Relaxed surfaces of Sc2HgB3 (P-3m1)

Miller indices refer to the conventional cell with roughly a = 3.2 Å, c = 17.8 Å. A slab's termination, or an adsorbate's site, needn't be the most stable one. Unless it was free, the lattice is the bulk crystal's, which may come from another functional.

A (0001) slab with O added as an adsorbate (B24Hg8OSc16), relaxed in r2SCAN with the first 28 atoms held:
49
Lattice="6.353 0 0 -3.1765 5.5019 0 0 0 30.1409" pbc="T T F"
Hg 1.588 0.917 6.143
Hg 4.765 0.917 6.143
Hg 0 3.668 6.143
Hg 3.176 3.668 6.143
Sc 0 0 8.607
Sc 3.176 0 8.607
Sc -1.588 2.751 8.607
Sc 1.588 2.751 8.607
B 1.588 0.917 10.283
B 4.765 0.917 10.283
B 0 1.834 10.286
B 3.176 1.834 10.286
B 0 3.668 10.283
B 3.176 3.668 10.283
B -1.588 4.585 10.286
B 1.588 4.585 10.286
Sc 0 0 12.068
Sc 3.176 0 12.068
Sc -1.588 2.751 12.068
Sc 1.588 2.751 12.068
B 1.588 0.917 13.82
B 4.765 0.917 13.82
B 0 1.834 13.821
B 3.176 1.834 13.821
B 0 3.668 13.82
B 3.176 3.668 13.82
B -1.588 4.585 13.821
B 1.588 4.585 13.821
Sc 3.177 0 15.576
Sc 6.352 0 15.576
Sc -1.588 2.751 15.572
Sc 1.588 2.752 15.576
B 1.588 0.917 17.349
B 4.765 0.924 17.363
B -0.006 1.838 17.352
B 3.183 1.838 17.352
B -0.006 3.664 17.363
B 3.183 3.664 17.363
B -1.588 4.577 17.352
B 1.588 4.585 17.351
Sc 0.007 0.004 19.001
Sc 3.17 0.004 19.001
Sc 1.588 2.743 19.001
Sc -1.588 2.751 19.106
Hg 0.013 1.827 21.429
Hg 3.165 1.827 21.43
Hg -1.588 4.6 21.429
Hg 1.588 4.585 21.405
O 1.589 0.917 22.751

A (0001) slab with O added as an adsorbate (B24Hg8OSc16), relaxed in r2SCAN with the first 28 atoms held:
49
Lattice="6.353 0 0 -3.1765 5.5019 0 0 0 30.1409" pbc="T T F"
Hg 1.588 0.917 6.143
Hg 4.765 0.917 6.143
Hg 0 3.668 6.143
Hg 3.176 3.668 6.143
Sc 0 0 8.607
Sc 3.176 0 8.607
Sc -1.588 2.751 8.607
Sc 1.588 2.751 8.607
B 1.588 0.917 10.283
B 4.765 0.917 10.283
B 0 1.834 10.286
B 3.176 1.834 10.286
B 0 3.668 10.283
B 3.176 3.668 10.283
B -1.588 4.585 10.286
B 1.588 4.585 10.286
Sc 0 0 12.068
Sc 3.176 0 12.068
Sc -1.588 2.751 12.068
Sc 1.588 2.751 12.068
B 1.588 0.917 13.82
B 4.765 0.917 13.82
B 0 1.834 13.821
B 3.176 1.834 13.821
B 0 3.668 13.82
B 3.176 3.668 13.82
B -1.588 4.585 13.821
B 1.588 4.585 13.821
Sc 0.001 0 15.576
Sc 3.176 0 15.576
Sc -1.588 2.751 15.573
Sc 1.588 2.75 15.576
B 0.001 1.833 17.341
B 3.175 1.833 17.341
B -1.588 4.586 17.341
B 1.588 0.917 17.362
B 4.765 0.911 17.357
B 0.005 3.671 17.357
B 3.171 3.671 17.357
B 1.588 4.585 17.37
Sc 0.028 0.016 19.039
Sc 3.149 0.016 19.039
Sc 1.588 2.719 19.039
Sc -1.588 2.751 18.981
Hg -0.033 1.853 21.408
Hg 3.209 1.853 21.408
Hg -1.588 4.547 21.408
Hg 1.588 4.585 21.487
O -1.588 2.751 22.775
